Relaxed structures from a DFT study of the reaction O-H* + SiMe3(NMe2) → O-SiMe3* + HNMe2 (first ligand exchange) on TiN(111), with a full layer of O in the places of the next N, and H on one O in three

They can include metastable forms and reference structures, such as a clean host or a free molecule. Learned potentials proposed many of the starting structures, and made any amorphous part.

A slab (C5H19N37O24SiTi48), relaxed in r2SCAN+rVV10 with the first 48 atoms held:
134
Lattice="10.3475 0 0 -5.1737 8.9612 0 0 0 27.5" pbc="T T F"
O 1.725 0 6
O 6.898 0 6
O -0.862 1.494 6
O 4.312 1.494 6
O 1.725 2.987 6
O 6.898 2.987 6
O -0.862 4.481 6
O 4.312 4.481 6
O -3.449 5.974 6
O 1.725 5.974 6
O -0.862 7.468 6
O 4.312 7.468 6
Ti 3.449 0 6.95
Ti 8.623 0 6.95
Ti 0.862 1.494 6.95
Ti 6.036 1.494 6.95
Ti -1.725 2.987 6.95
Ti 3.449 2.987 6.95
Ti 0.862 4.481 6.95
Ti 6.036 4.481 6.95
Ti -1.725 5.974 6.95
Ti 3.449 5.974 6.95
Ti -4.312 7.468 6.95
Ti 0.862 7.468 6.95
N 0 0 8.17
N 5.174 0 8.17
N 2.587 1.494 8.17
N 7.761 1.494 8.17
N 0 2.987 8.17
N 5.174 2.987 8.17
N -2.587 4.481 8.17
N 2.587 4.481 8.17
N 0 5.974 8.17
N 5.174 5.974 8.17
N -2.587 7.468 8.17
N 2.587 7.468 8.17
Ti 1.725 0 9.389
Ti 6.898 0 9.389
Ti -0.862 1.494 9.389
Ti 4.312 1.494 9.389
Ti 1.725 2.987 9.389
Ti 6.898 2.987 9.389
Ti -0.862 4.481 9.389
Ti 4.312 4.481 9.389
Ti -3.449 5.974 9.389
Ti 1.725 5.974 9.389
Ti -0.862 7.468 9.389
Ti 4.312 7.468 9.389
N 0.86 1.498 10.613
N 6.034 1.496 10.611
N -1.719 2.987 10.612
N 3.453 2.987 10.614
N 0.861 4.478 10.612
N 6.034 4.476 10.613
N -1.727 5.978 10.613
N 3.447 5.976 10.612
N -4.309 7.467 10.611
N 0.866 7.467 10.611
N -1.728 8.957 10.612
N 3.447 8.958 10.611
Ti 0.001 0 11.831
Ti 2.586 1.493 11.836
Ti 7.761 1.495 11.83
Ti 2.588 4.478 11.836
Ti 7.76 4.477 11.836
Ti -0.002 5.974 11.833
Ti 5.173 5.971 11.834
Ti -2.591 7.468 11.849
Ti 2.587 7.466 11.85
Ti -0.003 8.958 11.83
Ti 0.003 2.991 11.851
Ti 5.175 2.984 11.851
N -0.859 1.501 13.066
N 4.314 1.505 13.066
N 1.711 2.986 13.069
N 6.885 2.989 13.066
N -0.857 4.466 13.069
N 4.314 4.473 13.072
N -3.442 5.982 13.068
N 1.728 5.982 13.064
N -0.872 7.466 13.069
N 4.301 7.465 13.059
N -3.441 8.948 13.067
N 1.728 8.95 13.056
Ti 8.647 0.042 14.246
Ti 3.494 0.069 14.248
Ti 0.901 1.419 14.244
Ti 6.077 1.425 14.232
Ti 0.902 4.549 14.249
Ti -1.681 5.901 14.246
Ti 5.953 7.466 14.243
Ti 3.364 2.991 14.253
Ti 8.538 2.978 14.25
Ti 6.073 4.552 14.252
Ti 3.473 5.93 14.26
Ti 0.808 7.466 14.258
O 2.586 1.49 15.271
O 7.759 1.484 15.272
O 2.585 4.484 15.282
O 7.76 4.476 15.272
O -0.001 5.973 15.271
O 5.175 5.973 15.271
O 0.002 8.957 15.27
O 5.169 8.955 15.27
O -0.002 2.982 15.383
O 5.174 2.98 15.382
O -2.587 7.466 15.38
O 2.586 7.481 15.356
H 5.182 2.941 16.344
H -0.003 2.962 16.346
H -2.591 7.468 16.341
H 2.599 7.574 16.429
H 5.949 0.826 17.222
H 9.475 0.961 17.177
H 1.469 5.792 17.493
H 3.837 5.835 17.505
H 4.718 7.32 17.845
H 0.53 7.221 17.914
N 2.62 7.501 17.91
C 3.851 6.726 18.136
C 9.284 1.072 18.246
C 1.435 6.662 18.154
C 6.187 0.994 18.274
H 6.311 2.068 18.442
H -1.219 2.132 18.468
Si 7.763 0.121 18.745
H -0.175 0.743 18.789
H 5.337 0.659 18.873
H 1.387 6.316 19.194
H 3.951 6.416 19.184
C 2.613 8.786 20.595
H 1.751 8.206 20.93
H 3.518 8.266 20.918
H 7.758 0.783 21.122

A slab (C3H12N36O24SiTi48), relaxed in r2SCAN+rVV10 with the first 48 atoms held:
124
Lattice="10.3475 0 0 -5.1737 8.9612 0 0 0 27.5" pbc="T T F"
O 1.725 0 6
O 6.898 0 6
O -0.862 1.494 6
O 4.311 1.494 6
O 1.725 2.987 6
O 6.898 2.987 6
O -0.862 4.481 6
O 4.311 4.481 6
O -3.449 5.974 6
O 1.725 5.974 6
O -0.862 7.468 6
O 4.312 7.468 6
Ti 3.449 0 6.95
Ti 8.623 0 6.95
Ti 0.862 1.494 6.95
Ti 6.036 1.494 6.95
Ti -1.725 2.987 6.95
Ti 3.449 2.987 6.95
Ti 0.862 4.481 6.95
Ti 6.036 4.481 6.95
Ti -1.725 5.974 6.95
Ti 3.449 5.974 6.95
Ti -4.311 7.468 6.95
Ti 0.862 7.468 6.95
N 0 0 8.169
N 5.174 0 8.169
N 2.587 1.494 8.169
N 7.761 1.494 8.169
N 0 2.987 8.169
N 5.174 2.987 8.169
N -2.587 4.481 8.169
N 2.587 4.481 8.169
N 0 5.974 8.169
N 5.174 5.974 8.169
N -2.587 7.468 8.169
N 2.587 7.468 8.169
Ti 1.725 0 9.389
Ti 6.898 0 9.389
Ti -0.862 1.494 9.389
Ti 4.311 1.494 9.389
Ti 1.725 2.987 9.389
Ti 6.898 2.987 9.389
Ti -0.862 4.481 9.389
Ti 4.311 4.481 9.389
Ti -3.449 5.974 9.389
Ti 1.725 5.974 9.389
Ti -0.862 7.468 9.389
Ti 4.312 7.468 9.389
N 0.858 1.496 10.612
N 6.034 1.496 10.611
N -1.721 2.985 10.612
N 3.453 2.988 10.612
N 0.86 4.477 10.611
N 6.032 4.477 10.612
N -1.725 5.978 10.612
N 3.446 5.978 10.612
N -4.308 7.467 10.611
N 0.867 7.467 10.612
N -1.725 8.956 10.612
N 3.446 8.956 10.612
Ti 2.585 1.492 11.829
Ti 7.759 1.489 11.836
Ti 0.003 2.992 11.843
Ti 5.177 2.982 11.843
Ti 2.586 4.482 11.836
Ti 7.761 4.479 11.83
Ti 0.001 5.974 11.836
Ti 5.17 5.975 11.836
Ti -2.593 7.468 11.843
Ti 0.003 8.958 11.836
Ti 5.171 8.958 11.836
Ti 2.587 7.467 11.853
N -0.861 1.496 13.067
N 4.316 1.504 13.063
N 1.71 2.985 13.063
N 6.884 2.987 13.064
N -0.857 4.467 13.064
N 4.314 4.475 13.067
N -3.442 5.983 13.064
N 1.731 5.985 13.069
N -0.869 7.466 13.068
N 4.296 7.466 13.069
N -3.442 8.949 13.063
N 1.731 8.947 13.069
Ti 3.49 0.067 14.245
Ti 0.9 1.421 14.245
Ti 6.075 1.424 14.243
Ti 3.367 2.987 14.244
Ti 8.541 2.983 14.245
Ti 0.9 4.547 14.244
Ti 6.073 4.549 14.247
Ti -1.684 5.904 14.246
Ti 5.957 7.466 14.243
Ti 8.647 0.042 14.264
Ti 3.474 5.927 14.263
Ti 0.809 7.466 14.263
O 0.004 0.003 15.257
O 5.164 0 15.257
O 2.586 1.491 15.261
O 7.762 1.498 15.26
O 2.587 4.47 15.257
O 7.759 4.478 15.262
O -0.008 5.97 15.26
O 5.178 5.966 15.26
O 0 2.986 15.381
O 5.173 2.983 15.38
O -2.59 7.466 15.38
O 2.585 7.465 15.508
H 0.01 2.999 16.343
H 5.179 2.966 16.343
H -2.607 7.468 16.343
Si 2.585 7.465 17.226
H 7.257 0.917 17.528
H 0.746 5.827 17.533
H 4.926 6.694 17.529
H 2.317 5.019 17.582
H 4.836 8.458 17.585
H 0.6 8.918 17.586
C 1.777 5.919 17.876
C 4.329 7.538 17.875
C 1.651 8.939 17.875
H 1.776 5.983 18.969
H 4.274 7.5 18.968
H 1.712 8.912 18.968

A slab (C3H12N36O24SiTi48), relaxed in r2SCAN+rVV10 with the first 48 atoms held:
124
Lattice="10.3475 0 0 -5.1737 8.9612 0 0 0 27.5" pbc="T T F"
O 1.725 0 6
O 6.898 0 6
O -0.862 1.494 6
O 4.311 1.494 6
O 1.725 2.987 6
O 6.898 2.987 6
O -0.862 4.481 6
O 4.311 4.481 6
O -3.449 5.974 6
O 1.725 5.974 6
O -0.862 7.468 6
O 4.312 7.468 6
Ti 3.449 0 6.95
Ti 8.623 0 6.95
Ti 0.862 1.494 6.95
Ti 6.036 1.494 6.95
Ti -1.725 2.987 6.95
Ti 3.449 2.987 6.95
Ti 0.862 4.481 6.95
Ti 6.036 4.481 6.95
Ti -1.725 5.974 6.95
Ti 3.449 5.974 6.95
Ti -4.311 7.468 6.95
Ti 0.862 7.468 6.95
N 0 0 8.169
N 5.174 0 8.169
N 2.587 1.494 8.169
N 7.761 1.494 8.169
N 0 2.987 8.169
N 5.174 2.987 8.169
N -2.587 4.481 8.169
N 2.587 4.481 8.169
N 0 5.974 8.169
N 5.174 5.974 8.169
N -2.587 7.468 8.169
N 2.587 7.468 8.169
Ti 1.725 0 9.389
Ti 6.898 0 9.389
Ti -0.862 1.494 9.389
Ti 4.311 1.494 9.389
Ti 1.725 2.987 9.389
Ti 6.898 2.987 9.389
Ti -0.862 4.481 9.389
Ti 4.311 4.481 9.389
Ti -3.449 5.974 9.389
Ti 1.725 5.974 9.389
Ti -0.862 7.468 9.389
Ti 4.312 7.468 9.389
N 0.858 1.496 10.613
N 6.034 1.496 10.611
N -1.721 2.985 10.613
N 3.453 2.988 10.613
N 0.86 4.477 10.611
N 6.032 4.477 10.613
N -1.725 5.978 10.613
N 3.446 5.978 10.612
N -4.308 7.467 10.612
N 0.867 7.467 10.613
N -1.725 8.956 10.613
N 3.446 8.956 10.612
Ti 2.585 1.493 11.831
Ti 7.759 1.49 11.836
Ti 0.003 2.991 11.844
Ti 5.176 2.982 11.844
Ti 2.586 4.482 11.837
Ti 7.76 4.479 11.83
Ti 0.001 5.974 11.836
Ti 5.17 5.975 11.837
Ti -2.592 7.468 11.844
Ti 0.002 8.958 11.837
Ti 5.171 8.958 11.837
Ti 2.587 7.467 11.853
N -0.861 1.496 13.067
N 4.316 1.504 13.064
N 1.71 2.985 13.064
N 6.884 2.987 13.064
N -0.857 4.467 13.064
N 4.314 4.474 13.068
N -3.442 5.983 13.064
N 1.731 5.985 13.069
N -0.869 7.467 13.068
N 4.296 7.467 13.069
N -3.442 8.948 13.064
N 1.731 8.947 13.069
Ti 3.49 0.067 14.247
Ti 0.9 1.421 14.245
Ti 6.075 1.424 14.242
Ti 3.368 2.988 14.245
Ti 8.541 2.983 14.244
Ti 0.901 4.546 14.243
Ti 6.074 4.549 14.246
Ti -1.683 5.903 14.245
Ti 5.956 7.466 14.242
Ti 8.648 0.043 14.264
Ti 3.475 5.927 14.263
Ti 0.809 7.466 14.263
O 0.003 0.003 15.26
O 2.586 1.491 15.262
O 7.762 1.499 15.257
O 2.588 4.471 15.26
O 7.759 4.478 15.261
O -0.009 5.97 15.257
O 5.178 5.966 15.257
O -0.009 8.96 15.26
O -0.001 2.987 15.381
O 5.174 2.984 15.381
O -2.59 7.465 15.38
O 2.586 7.465 15.507
H 0.004 2.999 16.343
H 5.182 2.97 16.343
H -2.607 7.46 16.343
Si 2.586 7.465 17.226
H 5.909 0.13 17.531
H 2.102 5.049 17.53
H 4.921 8.253 17.529
H 7.475 0.948 17.582
H 0.611 5.997 17.583
H 4.844 6.488 17.584
C 6.94 0.044 17.875
C 1.661 5.985 17.875
C 4.33 7.405 17.875
H 1.719 6.014 18.968
H 4.275 7.441 18.968
H 1.763 8.942 18.968

A slab (C3H12N36O24SiTi48), relaxed in r2SCAN+rVV10 with the first 48 atoms held:
124
Lattice="10.3475 0 0 -5.1737 8.9612 0 0 0 27.5" pbc="T T F"
O 1.725 0 6
O 6.898 0 6
O -0.862 1.494 6
O 4.311 1.494 6
O 1.725 2.987 6
O 6.898 2.987 6
O -0.862 4.481 6
O 4.311 4.481 6
O -3.449 5.974 6
O 1.725 5.974 6
O -0.862 7.468 6
O 4.312 7.468 6
Ti 3.449 0 6.95
Ti 8.623 0 6.95
Ti 0.862 1.494 6.95
Ti 6.036 1.494 6.95
Ti -1.725 2.987 6.95
Ti 3.449 2.987 6.95
Ti 0.862 4.481 6.95
Ti 6.036 4.481 6.95
Ti -1.725 5.974 6.95
Ti 3.449 5.974 6.95
Ti -4.311 7.468 6.95
Ti 0.862 7.468 6.95
N 0 0 8.169
N 5.174 0 8.169
N 2.587 1.494 8.169
N 7.761 1.494 8.169
N 0 2.987 8.169
N 5.174 2.987 8.169
N -2.587 4.481 8.169
N 2.587 4.481 8.169
N 0 5.974 8.169
N 5.174 5.974 8.169
N -2.587 7.468 8.169
N 2.587 7.468 8.169
Ti 1.725 0 9.389
Ti 6.898 0 9.389
Ti -0.862 1.494 9.389
Ti 4.311 1.494 9.389
Ti 1.725 2.987 9.389
Ti 6.898 2.987 9.389
Ti -0.862 4.481 9.389
Ti 4.311 4.481 9.389
Ti -3.449 5.974 9.389
Ti 1.725 5.974 9.389
Ti -0.862 7.468 9.389
Ti 4.312 7.468 9.389
N 8.62 0.002 10.614
N 0.862 1.498 10.611
N 6.04 1.49 10.614
N -1.721 2.985 10.615
N 3.458 2.984 10.612
N 0.86 4.479 10.612
N 6.033 4.477 10.614
N -1.733 5.975 10.614
N 3.448 5.978 10.609
N -4.314 7.471 10.612
N 0.862 7.465 10.61
N -1.726 8.955 10.613
Ti -0.004 0.013 11.84
Ti 5.174 0 11.837
Ti 2.588 1.491 11.834
Ti 7.761 1.504 11.834
Ti 5.193 2.969 11.85
Ti 2.592 4.471 11.812
Ti -0.016 5.975 11.82
Ti 5.175 5.973 11.829
Ti -2.601 7.466 11.841
Ti -0.001 2.987 11.857
Ti 7.756 4.469 11.851
Ti 2.58 7.473 11.853
N 4.315 1.505 13.06
N 9.476 1.492 13.083
N 1.706 2.984 13.057
N 6.886 2.985 13.076
N -0.859 4.469 13.061
N 4.308 4.485 13.065
N -3.439 5.987 13.068
N 1.729 5.982 13.052
N -0.858 7.466 13.074
N 4.305 7.456 13.053
N -3.437 8.945 13.067
N 1.726 8.957 13.064
Ti 0.903 1.418 14.239
Ti 6.035 1.433 14.219
Ti 3.36 2.995 14.229
Ti 8.569 3.01 14.225
Ti 0.908 4.553 14.227
Ti 6.075 4.55 14.239
Ti 5.959 7.47 14.249
Ti 3.497 0.066 14.25
Ti -1.685 5.899 14.251
Ti 3.456 5.973 14.322
Ti 0.85 7.467 14.314
Ti 3.485 8.923 14.254
O 2.58 7.455 15.23
O 0 0.004 15.276
O 2.589 1.496 15.261
O 0.024 3.003 15.343
O 5.148 2.997 15.343
O 2.591 4.481 15.255
O 7.756 4.476 15.281
O 0.001 5.976 15.262
O 5.168 5.966 15.267
O 0.001 8.953 15.281
O -2.587 7.465 15.381
O 7.758 1.474 15.533
H 0.057 3.013 16.306
H 5.119 3.019 16.305
H -2.591 7.462 16.343
Si 7.762 1.378 17.229
H -0.103 1.497 17.541
H 1.425 8.158 17.481
H 6.466 3.489 17.621
H 3.17 7.952 17.606
H 5.421 2.033 17.835
H -0.871 3.096 17.877
C 2.341 8.613 17.858
C -0.978 2.008 17.951
C 6.423 2.454 17.971
H 2.271 8.679 18.949
H -1.001 1.782 19.021
H 6.591 2.48 19.052

A slab (C3H12N36O24SiTi48), relaxed in r2SCAN+rVV10 with the first 48 atoms held:
124
Lattice="10.3475 0 0 -5.1737 8.9612 0 0 0 27.5" pbc="T T F"
O 1.725 0 6
O 6.898 0 6
O -0.862 1.494 6
O 4.312 1.494 6
O 1.725 2.987 6
O 6.898 2.987 6
O -0.862 4.481 6
O 4.312 4.481 6
O -3.449 5.974 6
O 1.725 5.974 6
O -0.862 7.468 6
O 4.312 7.468 6
Ti 3.449 0 6.95
Ti 8.623 0 6.95
Ti 0.862 1.494 6.95
Ti 6.036 1.494 6.95
Ti -1.725 2.987 6.95
Ti 3.449 2.987 6.95
Ti 0.862 4.481 6.95
Ti 6.036 4.481 6.95
Ti -1.725 5.974 6.95
Ti 3.449 5.974 6.95
Ti -4.312 7.468 6.95
Ti 0.862 7.468 6.95
N 0 0 8.17
N 5.174 0 8.17
N 2.587 1.494 8.17
N 7.761 1.494 8.17
N 0 2.987 8.17
N 5.174 2.987 8.17
N -2.587 4.481 8.17
N 2.587 4.481 8.17
N 0 5.974 8.17
N 5.174 5.974 8.17
N -2.587 7.468 8.17
N 2.587 7.468 8.17
Ti 1.725 0 9.389
Ti 6.898 0 9.389
Ti -0.862 1.494 9.389
Ti 4.312 1.494 9.389
Ti 1.725 2.987 9.389
Ti 6.898 2.987 9.389
Ti -0.862 4.481 9.389
Ti 4.312 4.481 9.389
Ti -3.449 5.974 9.389
Ti 1.725 5.974 9.389
Ti -0.862 7.468 9.389
Ti 4.312 7.468 9.389
N 0.858 1.496 10.612
N 6.035 1.496 10.613
N -1.72 2.985 10.613
N 3.453 2.988 10.612
N 0.86 4.477 10.613
N 6.032 4.478 10.611
N -1.725 5.977 10.612
N 3.447 5.979 10.613
N -4.308 7.467 10.612
N 0.867 7.467 10.613
N -1.725 8.957 10.613
N 3.446 8.956 10.611
Ti 2.585 1.494 11.831
Ti 7.76 1.489 11.838
Ti 0.003 2.992 11.846
Ti 5.177 2.983 11.844
Ti 2.587 4.482 11.838
Ti 7.759 4.478 11.831
Ti 0.001 5.975 11.837
Ti 5.171 5.975 11.838
Ti -2.592 7.467 11.843
Ti 0.002 8.959 11.837
Ti 5.171 8.957 11.836
Ti 2.588 7.468 11.854
N -0.859 1.495 13.068
N 4.316 1.505 13.064
N 1.711 2.986 13.064
N 6.884 2.986 13.064
N -0.858 4.467 13.064
N 4.314 4.475 13.069
N -3.442 5.983 13.065
N 1.731 5.985 13.069
N -0.869 7.466 13.069
N 4.296 7.466 13.069
N -3.442 8.949 13.064
N 1.732 8.947 13.07
Ti 3.49 0.068 14.247
Ti 0.9 1.421 14.245
Ti 6.075 1.424 14.243
Ti 3.368 2.989 14.245
Ti 8.542 2.982 14.245
Ti 0.9 4.546 14.243
Ti 6.074 4.549 14.247
Ti -1.684 5.902 14.247
Ti 5.957 7.466 14.243
Ti 8.648 0.042 14.264
Ti 3.475 5.928 14.264
Ti 0.808 7.465 14.264
O 0.004 0.003 15.258
O 5.164 0 15.259
O 2.586 1.491 15.262
O 7.762 1.498 15.259
O 2.587 4.471 15.258
O 7.76 4.478 15.262
O -0.009 5.971 15.26
O 5.178 5.966 15.259
O 0 2.987 15.381
O 5.174 2.984 15.381
O -2.59 7.466 15.381
O 2.585 7.466 15.508
H 0.009 3.002 16.344
H 5.181 2.965 16.344
H -2.605 7.466 16.344
Si 2.585 7.466 17.227
H 5.836 0.045 17.56
H 7.363 0.936 17.553
H 2.214 5.032 17.562
H 0.678 5.907 17.553
H 4.887 6.593 17.555
H 4.879 8.361 17.559
C 6.88 0.013 17.875
C 1.718 5.951 17.876
C 4.33 7.474 17.876
H 1.741 6.003 18.969
H 4.275 7.471 18.969
H 1.738 8.928 18.968

A slab (C3H12N36O24SiTi48), relaxed in r2SCAN+rVV10 with the first 48 atoms held:
124
Lattice="10.3475 0 0 -5.1737 8.9612 0 0 0 27.5" pbc="T T F"
O 1.725 0 6
O 6.898 0 6
O -0.862 1.494 6
O 4.311 1.494 6
O 1.725 2.987 6
O 6.898 2.987 6
O -0.862 4.481 6
O 4.311 4.481 6
O -3.449 5.974 6
O 1.725 5.974 6
O -0.862 7.468 6
O 4.312 7.468 6
Ti 3.449 0 6.95
Ti 8.623 0 6.95
Ti 0.862 1.494 6.95
Ti 6.036 1.494 6.95
Ti -1.725 2.987 6.95
Ti 3.449 2.987 6.95
Ti 0.862 4.481 6.95
Ti 6.036 4.481 6.95
Ti -1.725 5.974 6.95
Ti 3.449 5.974 6.95
Ti -4.311 7.468 6.95
Ti 0.862 7.468 6.95
N 0 0 8.169
N 5.174 0 8.169
N 2.587 1.494 8.169
N 7.761 1.494 8.169
N 0 2.987 8.169
N 5.174 2.987 8.169
N -2.587 4.481 8.169
N 2.587 4.481 8.169
N 0 5.974 8.169
N 5.174 5.974 8.169
N -2.587 7.468 8.169
N 2.587 7.468 8.169
Ti 1.725 0 9.389
Ti 6.898 0 9.389
Ti -0.862 1.494 9.389
Ti 4.311 1.494 9.389
Ti 1.725 2.987 9.389
Ti 6.898 2.987 9.389
Ti -0.862 4.481 9.389
Ti 4.311 4.481 9.389
Ti -3.449 5.974 9.389
Ti 1.725 5.974 9.389
Ti -0.862 7.468 9.389
Ti 4.312 7.468 9.389
N 8.62 0.001 10.612
N 0.862 1.498 10.61
N 6.04 1.491 10.614
N -1.721 2.986 10.614
N 3.458 2.984 10.611
N 0.86 4.479 10.613
N 6.032 4.478 10.613
N -1.734 5.975 10.613
N 3.447 5.978 10.609
N 0.862 7.465 10.609
N 6.033 7.471 10.612
N -1.726 8.955 10.613
Ti -0.005 0.012 11.84
Ti 2.587 1.492 11.833
Ti 7.762 1.504 11.832
Ti 5.193 2.97 11.849
Ti 2.592 4.47 11.812
Ti 7.755 4.469 11.85
Ti -0.017 5.976 11.818
Ti 5.174 5.973 11.831
Ti -2.601 7.466 11.84
Ti 0.001 8.96 11.836
Ti -0.001 2.987 11.858
Ti 2.581 7.474 11.853
N 4.315 1.505 13.058
N 9.478 1.491 13.083
N 1.706 2.983 13.057
N 6.886 2.985 13.075
N -0.859 4.468 13.06
N 4.307 4.486 13.066
N -3.439 5.987 13.068
N 1.729 5.982 13.052
N -0.857 7.465 13.074
N 4.304 7.456 13.054
N -3.438 8.947 13.066
N 1.726 8.957 13.064
Ti 3.496 0.065 14.246
Ti 0.906 1.417 14.244
Ti 6.034 1.434 14.215
Ti 3.362 2.997 14.229
Ti 8.57 3.007 14.223
Ti 0.908 4.55 14.224
Ti 6.076 4.551 14.241
Ti -1.685 5.898 14.25
Ti 5.962 7.47 14.248
Ti 3.457 5.973 14.325
Ti 0.848 7.466 14.32
Ti 3.485 8.922 14.252
O 2.575 7.455 15.232
O 0.002 0.005 15.275
O 2.593 1.495 15.261
O 0.024 3 15.344
O 5.151 2.999 15.344
O 2.591 4.482 15.255
O 7.757 4.476 15.279
O 0 5.973 15.263
O 5.168 5.967 15.267
O 0.002 8.951 15.28
O -2.586 7.466 15.38
O 7.754 1.474 15.528
H 0.041 3.04 16.306
H 5.109 2.994 16.306
H -2.582 7.468 16.343
Si 7.753 1.377 17.226
H 3.823 8.197 17.443
H 5.261 1.426 17.511
H -1.357 3.533 17.588
H 2.091 7.935 17.63
C 6.12 1.94 17.948
H -0.286 2.107 17.86
H 5.989 3.027 17.911
C 2.906 8.624 17.851
C -1.299 2.508 17.965
H 3.014 8.697 18.939
H 6.137 1.679 19.01
H 8.858 2.557 19.041
